Relaxed structures from a DFT study of the reaction Si-CH3 + H2O → Si-OH + CH4 of one molecule with one Si-CH3 bond in organosilicate glass (SiCOH) with two methyl groups to three Si (modelled as Si27C18O45H54)

They can include metastable forms, forms that only their symmetry keeps from distorting, and reference structures, such as a clean host or a free molecule. Many lattices were held, and may come from another functional. Learned potentials proposed many of the starting structures, and made any amorphous part.

A cell of the film after the reaction, with the volatile product taken out (17 C, 52 H, 46 O and 27 Si atoms), relaxed in r2SCAN+rVV10:
142
Lattice="12.1381 -0.1756 0.0355 -0.1779 12.2876 0.3125 0.0369 0.3095 12.2571" pbc="T T T"
O 12.013 0.695 0.335
H 10.699 4.957 0.512
Si 0.309 11.677 0.465
C 4.361 10.584 0.717
H 3.944 9.576 0.823
H 9.137 3.056 0.864
O 1.825 11.731 0.949
Si 10.454 9.337 1.005
O 4.031 1.042 1.136
C 9.752 2.186 1.101
H 5.39 10.57 1.084
O 7.033 4.53 1.228
O 4.697 6.937 1.237
H 9.087 1.355 1.355
Si 5.429 1.802 1.38
C 11.263 5.111 1.436
Si -0.059 6.925 1.442
H 8.06 8.992 1.371
O 11.578 10.46 1.395
H 8.468 10.718 1.382
H 11.996 4.303 1.512
O 10.943 7.902 1.573
Si 3.298 11.801 1.597
C 8.806 9.725 1.697
O 6.54 0.73 1.902
H 10.334 2.426 1.997
H 10.56 5.023 2.272
O 5.312 2.996 2.479
Si 6.396 4.213 2.715
O 0.901 6.983 2.743
Si 4.856 6.869 2.836
H 8.819 9.713 2.79
O 3.196 11.533 3.199
O 5.59 5.504 3.27
O 5.76 8.129 3.306
O 8.553 0.047 3.44
H 11.593 0.156 3.424
O 6.325 10.698 3.423
H 8.31 2.912 3.549
O 3.41 6.926 3.546
O 2.058 9.208 3.528
Si 6.771 12.249 3.575
Si 1.964 7.605 3.77
C 7.719 3.764 3.897
H 11.069 10.727 3.911
H 1.408 1.184 3.958
H 8.392 4.616 4.041
H 1.086 2.927 4.072
Si 5.792 9.421 4.266
Si 2.902 10.37 4.277
H 2.703 2.296 4.406
H 10.729 6.189 4.397
C 11.056 11.685 4.439
O 6.231 0.635 4.546
C 1.632 2.091 4.523
O 4.302 9.74 4.81
H 7.297 3.499 4.87
H 10.657 7.894 4.861
Si 9.372 12.081 5.03
C 10.761 6.874 5.249
O 1.48 7.337 5.28
H 11.764 11.611 5.27
O 6.762 9.165 5.53
O 9.475 1.138 5.63
O 2.109 10.936 5.559
H 9.996 4.213 5.868
H 9.894 6.667 5.885
O 8.79 10.822 5.886
Si 5.823 0.406 6.112
O 4.235 0.138 6.155
Si 0.192 6.888 6.162
Si 1.228 1.951 6.316
O 0.439 5.353 6.644
Si 7.484 10.173 6.602
O 11.78 1.826 6.671
H 5.729 2.773 6.717
Si 10.18 1.973 6.84
C 9.683 3.739 6.801
H 8.602 3.867 6.909
Si 2.671 11.7 6.901
O 1.778 0.567 6.973
O 6.436 11.37 6.974
C 6.198 1.878 7.141
O 1.941 3.203 7.081
H 7.271 2.049 7.246
O 0.135 7.85 7.472
H 10.178 4.263 7.625
Si 1.424 4.598 7.696
H 8.5 8.298 7.712
O 2.746 5.474 8.048
H 3.643 9.754 7.999
H 5.78 1.737 8.144
C 7.98 9.195 8.065
O 9.683 1.345 8.251
C 2.936 10.539 8.293
H 2.586 6.328 8.477
H 7.111 8.879 8.647
H 2.001 10.068 8.603
H 8.656 9.752 8.718
O 0.524 4.314 9.023
Si 12.037 7.774 9.103
H 9.646 7.184 9.232
H 3.349 11.066 9.16
H 7.086 11.826 9.295
H 10.684 5.761 9.486
O 11.914 9.355 9.455
Si 9.515 0.408 9.552
O 10.255 11.362 9.632
H 7.196 4.156 9.731
C 10.57 6.83 9.697
O 1.259 7.361 9.767
H 5.987 7.599 9.961
H 1.862 1.663 10.062
H 3.095 2.938 10.064
H 7.196 0.83 10.2
C 7.582 12.24 10.177
Si 0.902 3.873 10.549
Si 11.251 10.41 10.469
C 2.198 2.572 10.576
H 8.069 5.453 10.558
C 7.679 4.437 10.674
H 8.529 3.764 10.825
H 10.457 6.957 10.78
O 10.06 1.18 10.867
C 5.963 7.913 11.01
H 5.675 8.969 11.046
H 7.535 11.493 10.979
Si 1.715 6.786 11.216
O 0.26 11.477 11.172
O 11.646 3.247 11.288
O 1.428 5.205 11.331
O 3.286 7.088 11.329
H 6.979 7.826 11.412
H 2.482 2.31 11.6
O 10.419 9.612 11.623
O 5.159 5.28 11.736
Si 4.771 6.853 11.922
H 4.411 11.133 11.904
Si 10.899 1.988 11.991
Si 6.458 4.34 12.041
O 5.966 2.787 12.244
O 0.883 7.55 12.374

A cell of the film after the reaction, with the volatile product taken out (17 C, 52 H, 46 O and 27 Si atoms), relaxed in r2SCAN+rVV10:
142
Lattice="12.1381 -0.1756 0.0355 -0.1779 12.2876 0.3125 0.0369 0.3095 12.2571" pbc="T T T"
O 11.98 0.645 0.303
Si 0.271 11.626 0.42
H 10.676 4.91 0.471
C 4.341 10.548 0.655
H 9.089 2.991 0.832
H 3.939 9.534 0.769
O 1.8 11.679 0.865
Si 10.442 9.274 1.008
H 5.372 10.55 1.019
O 3.989 0.998 1.091
C 9.724 2.135 1.075
O 6.987 4.493 1.185
O 4.532 6.831 1.232
H 9.076 1.296 1.346
Si 5.386 1.761 1.334
C 11.241 5.053 1.396
Si -0.064 6.857 1.418
H 8.06 8.912 1.43
O 11.564 10.41 1.371
H 8.453 10.64 1.413
H 11.966 4.237 1.467
Si 3.263 11.752 1.533
O 10.952 7.846 1.571
C 8.806 9.654 1.732
O 6.497 0.691 1.855
H 10.311 2.399 1.96
H 10.538 4.965 2.231
O 5.268 2.955 2.434
Si 6.358 4.165 2.674
O 0.897 6.886 2.72
Si 4.786 6.801 2.821
H 8.842 9.654 2.826
O 3.142 11.472 3.132
O 5.566 5.458 3.243
O 5.692 8.086 3.221
O 6.281 10.648 3.349
O 8.492 0.008 3.414
H 11.537 0.191 3.426
H 8.271 2.849 3.489
O 2.03 9.134 3.478
Si 6.713 12.201 3.527
O 3.379 6.854 3.606
C 7.687 3.704 3.845
Si 1.925 7.54 3.764
H 11.038 10.751 3.844
H 1.401 1.167 3.878
H 1.126 2.918 4.001
H 8.366 4.552 3.983
Si 5.747 9.371 4.192
Si 2.859 10.314 4.218
H 10.67 6.125 4.349
H 2.713 2.238 4.372
C 11.006 11.687 4.408
O 6.145 0.567 4.491
C 1.635 2.061 4.459
H 7.274 3.441 4.822
H 10.575 7.828 4.818
O 4.266 9.703 4.756
Si 9.314 12.042 5.001
C 10.686 6.808 5.204
H 11.708 11.594 5.242
O 1.398 7.318 5.267
O 6.729 9.104 5.445
O 2.058 10.883 5.493
O 9.391 1.086 5.617
H 9.892 4.168 5.842
H 9.816 6.589 5.83
O 8.751 10.761 5.84
Si 5.762 0.334 6.063
Si 0.109 6.836 6.131
Si 1.183 1.914 6.239
O 3.997 12.359 6.449
Si 7.437 10.103 6.535
O 11.728 1.806 6.552
H 5.694 2.705 6.648
O 0.378 5.299 6.598
Si 10.137 1.929 6.798
C 9.614 3.689 6.783
Si 2.596 11.643 6.847
O 1.705 0.519 6.896
H 8.536 3.802 6.924
O 6.384 11.296 6.907
O 1.888 3.154 7.032
C 6.152 1.81 7.083
H 7.227 1.97 7.182
O 0.024 7.782 7.45
H 10.127 4.218 7.592
Si 1.368 4.548 7.648
H 8.527 8.273 7.654
O 2.689 5.428 7.994
C 7.913 9.113 7.996
H 3.54 9.7 7.975
H 5.731 1.684 8.086
O 9.712 1.293 8.228
C 2.815 10.476 8.242
H 2.533 6.28 8.426
H 7.032 8.709 8.499
H 1.871 9.995 8.505
H 8.497 9.693 8.714
O 0.476 4.261 8.98
Si 11.953 7.706 9.085
H 3.18 11.001 9.132
H 9.566 7.105 9.242
H 7.028 11.844 9.227
O 11.827 9.287 9.436
Si 9.469 0.365 9.523
H 10.612 5.69 9.499
O 10.154 11.279 9.631
H 7.16 4.123 9.689
C 10.497 6.76 9.701
O 1.188 7.304 9.731
H 1.814 1.608 10.011
H 3.05 2.879 10.008
H 7.15 0.876 10.103
H 6.076 7.58 10.06
C 7.515 12.261 10.112
C 2.154 2.515 10.524
Si 0.861 3.819 10.504
H 8.021 5.422 10.525
Si 11.174 10.342 10.455
C 7.636 4.404 10.636
O 10.017 1.12 10.848
H 8.488 3.735 10.792
H 10.394 6.897 10.784
H 7.425 11.534 10.928
C 5.958 7.877 11.106
H 5.669 8.932 11.133
O 0.188 11.424 11.13
O 11.606 3.192 11.246
Si 1.679 6.731 11.168
O 3.254 7.04 11.238
O 1.394 5.149 11.286
H 2.441 2.252 11.546
H 6.935 7.783 11.593
O 10.373 9.543 11.629
O 5.106 5.23 11.699
H 4.383 11.092 11.842
Si 4.705 6.796 11.908
Si 10.863 1.936 11.959
Si 6.412 4.299 11.999
O 5.926 2.744 12.199
O 0.877 7.488 12.352

A cell of the film after the gas was taken out (18 C, 54 H, 45 O and 27 Si atoms), relaxed in r2SCAN+rVV10:
144
Lattice="12.1381 -0.1756 0.0355 -0.1779 12.2876 0.3125 0.0369 0.3095 12.2571" pbc="T T T"
O 11.94 0.633 0.087
O 1.038 7.225 0.197
H 10.775 5.045 0.368
H 9.206 3.135 0.612
H 3.873 9.577 0.606
C 4.335 10.571 0.561
O 1.829 11.798 0.739
C 9.727 2.193 0.801
H 8.976 1.406 0.93
Si 10.589 9.237 1.031
H 5.343 10.503 0.978
O 4.044 1.012 1.096
O 7.039 4.504 1.102
O 4.568 6.756 1.247
Si 5.448 1.768 1.296
C 11.312 5.095 1.319
O 11.644 10.454 1.312
H 11.985 4.236 1.36
H 8.218 8.79 1.408
H 8.539 10.531 1.386
Si 0.093 6.844 1.469
Si 3.273 11.779 1.453
O 11.172 7.884 1.699
C 8.926 9.564 1.721
O 6.576 0.697 1.777
H 10.258 2.296 1.753
H 10.574 4.997 2.123
O 5.371 2.955 2.405
Si 6.481 4.154 2.613
O 1.032 6.723 2.787
Si 4.896 6.761 2.821
H 8.936 9.575 2.815
O 3.1 11.433 3.031
O 5.723 5.443 3.236
O 5.795 8.066 3.168
O 6.365 10.63 3.216
O 8.596 -0.03 3.279
H 8.407 2.803 3.336
O 2.127 9.036 3.403
Si 6.813 12.175 3.426
H 11.463 12.078 3.526
C 7.848 3.659 3.726
O 3.524 6.794 3.669
Si 2.054 7.458 3.784
H 1.16 1.143 3.911
H 8.547 4.491 3.866
H 11.012 10.428 3.937
H 0.894 2.886 4.131
Si 5.832 9.38 4.099
Si 2.904 10.264 4.12
H 2.514 2.201 4.309
C 11.061 11.45 4.326
O 6.269 0.499 4.425
H 10.832 5.96 4.365
C 1.45 2.016 4.499
O 4.347 9.722 4.637
H 7.461 3.377 4.71
H 10.724 7.682 4.75
Si 9.411 12.016 4.874
C 10.837 6.683 5.186
H 11.771 11.441 5.159
O 1.539 7.312 5.3
O 9.628 1.145 5.361
O 6.802 9.157 5.37
O 2.107 10.798 5.412
H 9.962 6.49 5.815
O 8.76 10.865 5.825
Si 5.798 0.306 5.981
H 10.084 4.121 6.017
Si 0.254 6.754 6.13
Si 1.187 1.801 6.311
O 4.03 12.331 6.302
H 5.707 2.694 6.499
O 0.585 5.212 6.537
Si 7.475 10.141 6.498
O 11.771 1.663 6.804
Si 10.164 1.799 6.753
H 3.718 5.502 6.814
Si 2.675 11.555 6.755
O 1.765 0.387 6.867
C 9.694 3.571 6.877
H 8.613 3.728 6.927
O 6.385 11.285 6.911
C 6.153 1.812 6.97
H 7.225 1.972 7.096
O 1.974 3.01 7.069
O 0.128 7.67 7.461
Si 1.621 4.505 7.586
H 8.734 8.392 7.575
H 10.15 4 7.776
C 3.18 5.471 7.768
H 3.693 9.607 7.829
C 7.977 9.105 7.919
O 9.487 0.948 7.961
H 5.708 1.708 7.967
H 2.978 6.501 8.079
C 2.971 10.376 8.127
H 7.124 8.539 8.301
H 2.041 9.882 8.419
H 3.84 5.017 8.517
H 8.412 9.69 8.734
O 0.795 4.384 8.986
H 3.363 10.895 9.008
H 9.655 6.882 9.064
Si 11.987 7.671 9.077
O 11.732 9.264 9.313
Si 9.435 0.353 9.461
H 7.115 4.161 9.596
H 10.769 5.599 9.58
H 6.964 11.772 9.563
C 10.552 6.67 9.655
O 1.208 7.423 9.828
O 10.063 11.224 9.786
H 2.023 1.699 10.032
H 7.168 1.03 10.122
H 3.298 2.924 10.142
H 6.26 7.726 10.167
C 7.515 12.365 10.3
H 8.082 5.375 10.443
Si 11.181 10.267 10.439
O 10.166 1.396 10.462
Si 1.095 3.918 10.515
C 7.637 4.38 10.535
C 2.355 2.584 10.586
H 8.447 3.652 10.64
H 10.32 6.907 10.699
O 0.242 11.35 11.037
O 11.81 3.3 11.2
Si 1.818 6.835 11.198
O 3.392 7.186 11.196
C 6.138 7.909 11.239
O 1.61 5.238 11.322
H 7.481 11.836 11.26
H 5.918 8.971 11.38
H 2.566 2.289 11.617
O 5.154 5.264 11.616
Si 10.943 2.035 11.732
H 7.097 7.695 11.725
O 10.527 9.396 11.655
H 4.446 11.162 11.761
Si 6.441 4.308 11.925
Si 4.803 6.835 11.907
O 5.937 2.763 12.147
Si 0.343 11.953 12.55

A cell of the film with the gas or its products, at a minimum along the reaction's path (18 C, 56 H, 46 O and 27 Si atoms), relaxed in r2SCAN+rVV10:
147
Lattice="12.579 0.0609 0.2249 0.062 11.8359 0.0011 0.2299 -0.0009 12.4264" pbc="T T T"
O 0.904 9.981 0.146
H 2.747 4.159 0.192
Si 2.395 9.36 0.309
H 7.212 8.187 0.444
O 8.201 11.098 0.36
Si 4.363 11.799 0.541
O 11.724 0.214 0.584
H 11.196 3.046 0.611
C 6.381 8.892 0.554
H 8.908 5.852 0.707
O 3.42 10.518 0.794
Si 2.096 1.929 1.013
C 2.176 3.76 1.034
H 1.167 4.186 1.002
O 3.593 1.298 1.123
H 5.791 6.155 1.196
H 1.856 7.131 1.234
H 5.637 8.445 1.222
C 10.869 9.362 1.169
Si 12.21 10.607 1.207
H 10.534 6.192 1.32
Si 6.983 10.487 1.252
O 5.772 11.583 1.302
H 5.367 4.446 1.409
C 9.592 5.686 1.547
H 9.921 9.784 1.506
H 9.791 4.611 1.609
C 2.389 8.025 1.578
C 5.25 5.449 1.834
H 4.189 5.705 1.794
H 11.127 8.513 1.811
H 3.405 7.732 1.852
H 2.649 4.09 1.962
O 1.178 1.441 2.254
H 1.896 8.383 2.489
H 8.916 1.769 2.592
O 12.674 10.928 2.749
O 7.572 10.3 2.754
O 8.394 7.813 3.027
Si 8.852 6.26 3.127
Si 0.334 0.465 3.212
O 7.552 5.332 3.477
Si 5.923 5.455 3.542
C 8.735 1.685 3.671
H 8.331 0.685 3.849
O 11.538 1.268 3.839
H 2.68 5.26 3.759
Si 8.145 9.222 3.821
H 7.97 2.423 3.936
H 10.491 9.966 3.884
H 1.019 5.617 4.279
O 5.332 4.189 4.369
O 9.91 6.119 4.366
O 5.546 6.821 4.365
O 1.212 0.182 4.546
Si 10.298 2.005 4.574
O 10.619 3.607 4.61
C 2.047 5.47 4.625
C 9.694 9.806 4.616
O 6.983 8.974 4.942
H 2.403 6.409 5.064
H 4.944 1.277 5.216
O 1.722 2.676 5.223
H 9.548 10.737 5.171
H 10.04 9.045 5.325
Si 10.185 4.935 5.433
H 6.616 1.695 5.633
Si 6.248 7.674 5.556
Si 1.453 1.182 5.789
C 5.568 1.837 5.919
Si 5.189 3.628 5.9
Si 2.161 4.119 5.861
O 10.239 1.508 6.136
H 12.477 9.359 6.216
O 8.859 4.62 6.316
O 7.361 6.769 6.309
O 3.679 3.977 6.442
O 11.407 5.396 6.401
H 1.042 8.017 6.408
H 7.419 10.992 6.517
O 5.117 8.125 6.607
O 2.712 0.703 6.669
O 0.155 1.139 6.742
H 5.44 1.4 6.912
O 6.247 4.424 6.852
Si 7.581 5.329 7.045
C 12.745 8.63 6.989
O 1.136 4.389 7.12
H 11.92 7.918 7.084
H 8.477 0.169 7.446
Si 11.257 1.68 7.387
H 8.776 10.252 7.381
O 4.093 10.405 7.356
C 8.021 11.043 7.431
Si 12.116 4.655 7.681
O 11.352 3.223 7.85
Si 2.956 11.44 7.84
Si 4.763 9.031 7.89
O 1.584 10.652 8.064
Si 0.545 9.441 8.335
O 10.711 0.755 8.589
H 1.696 3.315 8.688
O 6.076 9.438 8.744
C 7.896 5.579 8.838
O 3.738 8.199 8.804
Si 6.941 10.821 8.889
O 5.903 0.287 9.017
H 4.658 3.135 9.048
H 8.664 6.344 8.992
O 3.297 0.369 9.209
C 11.936 5.599 9.236
H 12.395 6.589 9.191
O 11.775 10.183 9.164
H 8.228 4.653 9.32
H 6.984 5.919 9.34
O 1.189 8.436 9.445
H 1.883 2.02 9.515
H 2.443 5.538 9.519
H 10.88 5.712 9.498
O 1.541 2.927 9.563
Si 11.349 11.621 9.761
Si 4.685 0.853 9.934
C 4.724 2.685 10.045
H 12.425 5.038 10.037
Si 2.65 7.945 9.983
H 8.208 1.974 10.16
O 7.751 10.687 10.288
C 2.624 6.159 10.402
O 12.552 0.511 10.467
H 5.642 3.045 10.517
H 3.864 3.051 10.614
H 3.59 5.861 10.824
O 10.195 11.392 10.855
H 1.848 5.923 11.137
C 8.145 1.577 11.179
O 3.093 8.834 11.27
Si 8.647 11.625 11.269
O 4.805 0.139 11.384
H 10.88 2.874 11.356
H 7.128 1.731 11.553
H 12.43 3.643 11.693
H 8.818 2.155 11.82
Si 12.637 1.23 11.928
C 11.756 2.845 12.012
H 6.152 9.034 11.996
O 1.641 1.351 12.07
H 10.956 8.996 12.573

A cell of the film with the gas or its products, at a minimum along the reaction's path (18 C, 56 H, 46 O and 27 Si atoms), relaxed in r2SCAN+rVV10:
147
Lattice="12.579 0.0609 0.2249 0.062 11.8359 0.0011 0.2299 -0.0009 12.4264" pbc="T T T"
O 0.892 9.927 0.046
H 3.186 3.94 0.215
Si 2.332 9.182 0.181
H 10.593 9.101 0.301
O 8.254 11.035 0.335
H 11.712 3.327 0.417
H 7.453 8.014 0.43
C 6.597 8.696 0.477
Si 4.392 11.552 0.523
O 11.823 0.241 0.598
H 9.078 5.686 0.729
O 3.462 10.241 0.653
Si 2.229 1.827 1.042
C 2.548 3.631 1.048
H 1.61 4.191 0.992
H 1.556 7.035 1.117
H 5.814 8.232 1.086
O 3.614 0.995 1.206
H 6.123 6.025 1.206
Si 7.083 10.313 1.212
Si 12.29 10.613 1.197
H 10.683 6.212 1.254
C 10.88 9.458 1.292
O 5.792 11.306 1.283
H 5.623 4.334 1.372
C 2.245 7.828 1.427
C 9.812 5.617 1.539
H 10.122 4.57 1.62
H 3.228 7.377 1.589
H 10.013 9.957 1.726
C 5.54 5.331 1.817
H 4.492 5.633 1.765
H 11.139 8.596 1.916
H 3.048 3.902 1.981
O 1.226 1.483 2.267
H 1.901 8.22 2.39
O 0.319 10.835 2.47
H 9.04 1.718 2.642
O 7.664 10.143 2.722
O 8.565 7.693 3.047
Si 9.078 6.157 3.134
Si 0.486 0.413 3.22
O 7.814 5.183 3.496
Si 6.182 5.278 3.537
C 8.874 1.616 3.721
H 2.891 5.129 3.756
Si 8.255 9.102 3.816
H 8.48 0.61 3.891
O 11.649 1.089 3.905
H 8.111 2.345 4.009
H 10.586 9.927 3.952
H 1.211 5.426 4.25
O 5.582 3.981 4.309
O 10.161 6.044 4.357
O 5.776 6.604 4.405
O 1.407 0.126 4.522
O 10.848 3.519 4.517
Si 10.454 1.933 4.594
C 2.241 5.334 4.611
C 9.761 9.745 4.645
O 7.103 8.82 4.943
H 2.55 6.3 5.026
H 5.083 1.134 5.24
H 9.566 10.667 5.199
O 1.953 2.564 5.303
Si 10.439 4.826 5.387
H 10.091 8.99 5.367
Si 6.461 7.483 5.585
H 6.765 1.487 5.668
Si 1.63 1.067 5.817
C 5.723 1.683 5.938
Si 5.42 3.487 5.865
Si 2.397 4.024 5.89
O 10.39 1.556 6.188
H 0.611 7.778 6.248
H 12.174 9.257 6.195
O 9.123 4.487 6.267
O 7.634 6.64 6.326
O 3.934 3.911 6.414
O 11.675 5.232 6.358
H 7.455 10.876 6.51
O 2.841 0.508 6.718
O 0.298 1.027 6.726
O 5.33 7.86 6.663
O 6.509 4.285 6.773
H 5.561 1.277 6.939
C 12.436 8.489 6.93
Si 7.844 5.171 7.018
H 11.548 7.88 7.121
O 1.397 4.339 7.152
O 4.186 10.136 7.214
Si 11.438 1.634 7.421
H 8.774 10.071 7.377
C 8.049 10.89 7.429
H 8.606 11.832 7.468
Si 12.383 4.568 7.67
O 1.646 10.307 7.828
Si 3.026 11.118 7.766
Si 4.859 8.815 7.867
O 11.644 3.15 7.962
Si 0.507 9.232 8.219
O 10.854 0.683 8.586
O 3.777 8.004 8.737
H 4.264 2.76 8.82
C 8.172 5.29 8.819
O 6.101 9.297 8.792
Si 6.97 10.685 8.892
O 5.917 0.142 9.015
O 12.166 5.473 8.991
H 9.181 5.661 9.012
H 12.657 6.3 9.114
O 1.157 8.089 9.208
O 11.904 10.104 9.209
O 3.387 11.667 9.24
H 8.088 4.3 9.278
H 7.46 5.959 9.314
H 2.539 5.289 9.374
H 10.245 7.594 9.422
C 4.383 2.406 9.85
Si 2.627 7.701 9.841
Si 11.461 11.548 9.773
Si 4.616 0.585 9.893
H 8.321 1.862 10.074
H 5.227 2.943 10.296
C 2.638 5.915 10.267
O 7.825 10.585 10.269
H 3.471 2.673 10.394
O 12.661 0.449 10.474
C 10.237 7.733 10.505
H 9.56 8.553 10.748
H 3.587 5.659 10.752
H 11.246 7.978 10.837
O 10.274 11.335 10.841
H 1.826 5.654 10.955
H 9.905 6.81 10.983
C 8.175 1.487 11.093
H 12.403 3.514 11.139
O 2.946 8.624 11.133
Si 8.711 11.547 11.239
O 4.851 0.026 11.393
H 7.123 1.621 11.363
H 10.867 2.758 11.557
H 8.771 2.1 11.776
Si 12.754 1.21 11.912
C 11.915 2.846 11.859
H 6.44 8.826 11.887
O 1.752 1.344 12.07

A cell of the film after the reaction, with the volatile product taken out (17 C, 52 H, 46 O and 27 Si atoms), relaxed in r2SCAN+rVV10:
142
Lattice="12.579 0.0609 0.2249 0.062 11.8359 0.0011 0.2299 -0.0009 12.4264" pbc="T T T"
O 0.967 9.97 0.066
Si 2.374 9.167 0.178
H 3.19 3.921 0.256
O 8.259 11.017 0.316
H 11.679 3.301 0.413
H 7.417 8.027 0.418
C 6.562 8.705 0.502
Si 4.396 11.544 0.526
O 11.814 0.213 0.575
H 9.175 5.755 0.719
O 3.538 10.185 0.661
Si 2.202 1.803 1.04
H 1.606 4.172 1.017
C 2.54 3.604 1.075
H 1.534 7.031 1.089
O 3.573 0.953 1.222
H 6.111 5.985 1.2
H 5.813 8.241 1.153
C 10.949 9.364 1.163
Si 7.082 10.326 1.206
Si 12.303 10.593 1.174
H 10.783 6.171 1.332
O 5.813 11.348 1.27
H 5.654 4.284 1.397
C 2.253 7.796 1.403
H 3.223 7.309 1.542
H 10.019 9.793 1.538
H 10.107 4.563 1.638
C 9.862 5.628 1.563
C 5.549 5.286 1.826
H 4.493 5.561 1.776
H 11.22 8.508 1.79
H 3.029 3.855 2.02
O 1.174 1.459 2.245
H 1.936 8.183 2.377
O 0.244 10.818 2.48
H 8.993 1.722 2.662
O 7.678 10.163 2.708
O 8.58 7.71 3.045
Si 9.1 6.176 3.142
Si 0.437 0.403 3.215
O 7.833 5.201 3.49
Si 6.201 5.287 3.543
C 8.834 1.631 3.743
H 2.925 5.158 3.795
Si 8.264 9.124 3.803
H 8.432 0.63 3.924
O 11.611 1.096 3.908
H 10.592 9.933 3.903
H 8.079 2.37 4.029
H 1.232 5.418 4.265
O 5.624 4.011 4.366
O 10.17 6.065 4.378
O 5.781 6.637 4.364
O 1.377 0.128 4.507
O 10.814 3.529 4.517
Si 10.422 1.944 4.602
C 2.257 5.34 4.641
C 9.779 9.764 4.615
O 7.101 8.855 4.922
H 2.543 6.305 5.075
H 9.601 10.693 5.162
H 5.141 1.18 5.277
O 2.006 2.557 5.289
H 10.115 9.012 5.336
Si 10.44 4.838 5.399
Si 6.457 7.514 5.551
Si 1.632 1.069 5.796
H 6.81 1.528 5.758
Si 5.451 3.525 5.922
Si 2.418 4.015 5.905
C 5.76 1.723 5.998
O 10.373 1.573 6.197
H 12.123 9.232 6.231
O 9.131 4.523 6.3
O 7.638 6.671 6.276
H 0.563 7.752 6.263
O 3.951 3.929 6.449
O 11.695 5.211 6.358
H 7.424 10.905 6.499
O 5.326 7.868 6.636
O 2.825 0.48 6.702
O 0.299 1.069 6.7
O 6.525 4.333 6.847
H 5.569 1.31 6.99
Si 7.86 5.238 7.034
C 12.399 8.464 6.961
O 1.399 4.293 7.162
H 11.513 7.857 7.17
O 4.149 10.112 7.218
H 8.739 10.069 7.338
Si 11.434 1.636 7.42
C 8.024 10.895 7.414
H 8.592 11.829 7.466
Si 12.388 4.551 7.681
O 1.607 10.303 7.835
Si 2.995 11.103 7.765
Si 4.847 8.799 7.856
O 11.627 3.146 7.989
Si 0.49 9.206 8.24
O 10.871 0.641 8.557
O 3.783 7.961 8.726
H 4.235 2.753 8.809
C 8.214 5.488 8.817
O 6.088 9.286 8.778
Si 6.954 10.676 8.883
O 5.894 0.125 9.018
O 12.181 5.478 8.99
H 9.145 6.047 8.958
H 12.699 6.29 9.104
O 1.165 8.067 9.214
O 3.362 11.661 9.234
H 8.326 4.526 9.327
H 7.405 6.043 9.304
O 11.886 10.055 9.255
H 2.531 5.263 9.4
C 4.364 2.4 9.838
Si 2.638 7.68 9.842
Si 11.458 11.526 9.768
Si 4.591 0.578 9.887
H 8.285 1.865 10.075
H 5.215 2.934 10.273
C 2.641 5.897 10.287
O 7.82 10.567 10.252
H 3.46 2.672 10.393
O 12.658 0.439 10.456
H 3.591 5.638 10.766
O 10.262 11.347 10.828
H 1.832 5.65 10.982
C 8.141 1.473 11.088
H 12.361 3.499 11.135
O 2.966 8.617 11.121
Si 8.698 11.537 11.221
O 4.819 0.032 11.393
H 7.087 1.589 11.357
H 10.836 2.723 11.556
H 8.726 2.084 11.783
Si 12.74 1.196 11.897
C 11.884 2.823 11.854
H 6.353 8.827 11.932
O 1.736 1.347 12.056
H 10.996 9.007 12.57
